Relaxed structures: Al0.6875Ga0.3125As0.375P0.625/AlAs0.6875P0.3125 on GaAs(001)

Each layer is strained to the substrate's lattice, and an alloy is one quasirandom cell.

A superlattice of the two layers (Al42As27Ga6P21), relaxed in r2SCAN:
96
Lattice="7.9917 0 0 0 7.9917 0 0 0 32.8941" pbc="T T T"
Al 0 7.981 0.648
Ga 3.996 0.005 0.677
Al 4.004 3.99 0.737
Al 7.983 4.006 0.71
P 1.988 4.001 2.044
P 6.004 4.001 2.061
As 1.985 7.986 2.067
As 6.007 7.986 2.069
Al 1.957 2.045 3.407
Al 6.034 2.042 3.413
Al 1.996 5.946 3.431
Al 5.996 5.949 3.438
P 0.002 5.979 4.749
P 0.001 2.014 4.76
As 3.994 2.01 4.775
P 3.993 5.977 4.752
Al 0 4.003 6.086
Al 3.996 4.048 6.132
Al 3.996 7.936 6.108
Ga 0.002 7.986 6.066
P 1.984 4.011 7.407
P 6.008 4.012 7.409
P 1.984 7.976 7.408
P 6.008 7.975 7.409
Ga 1.994 2.003 8.705
Al 6.001 2.003 8.699
Ga 1.947 5.989 8.746
Ga 6.044 5.989 8.75
As 3.999 2.018 10.111
As 7.99 2.015 10.119
P 0.002 5.977 10.115
As 3.994 5.977 10.116
Al 0.002 7.941 11.435
Ga 3.994 0.001 11.485
Al 0.005 4.047 11.512
Al 3.99 3.998 11.564
P 1.981 4.015 12.875
P 6.01 4.014 12.857
As 1.979 7.977 12.867
As 6.014 7.977 12.863
Al 1.942 2.036 14.209
Al 6.049 2.045 14.195
Al 5.994 5.95 14.245
Al 1.997 5.959 14.26
As 4.002 2.003 15.551
P 7.984 2.005 15.572
P 4.003 5.988 15.571
P 7.984 5.99 15.572
Al 3.999 4.033 16.918
Al 7.988 4.001 16.887
Al 4.034 7.956 16.929
Al 7.953 7.988 16.9
As 1.988 4.001 18.305
As 6.003 4.001 18.307
As 1.989 7.987 18.299
P 6.003 7.986 18.282
Al 1.996 2.002 19.71
Al 5.995 1.951 19.659
Al 1.985 5.991 19.717
Al 6.006 6.041 19.665
As 4.012 1.999 21.1
As 7.974 1.999 21.106
As 4.013 5.993 21.084
As 7.974 5.994 21.119
Al 7.989 0.003 22.516
Al 4.045 4.005 22.519
Al 7.941 3.993 22.54
Al 3.999 7.983 22.494
As 2.007 4.004 23.903
P 5.983 4.004 23.907
As 2.007 7.983 23.908
As 5.984 7.984 23.911
Al 2.043 1.994 25.302
Al 5.951 2.04 25.257
Al 2.001 5.997 25.336
Al 5.99 5.953 25.291
P 4.013 1.996 26.638
As 7.977 1.995 26.639
P 4.011 5.995 26.637
P 7.976 5.996 26.635
Al 4 3.997 27.944
Al 7.988 4.039 27.984
Al 7.94 7.948 28.012
Al 4.046 7.989 27.974
As 2.011 4.002 29.364
As 5.981 4.001 29.37
As 2.008 7.985 29.36
P 5.982 7.983 29.377
Al 5.993 1.961 30.738
Al 5.977 6.028 30.746
Al 1.998 1.999 30.77
Al 2.015 5.991 30.778
As 4.004 2.01 32.172
As 7.983 2.008 32.168
As 4.005 5.98 32.193
As 7.983 5.981 32.151
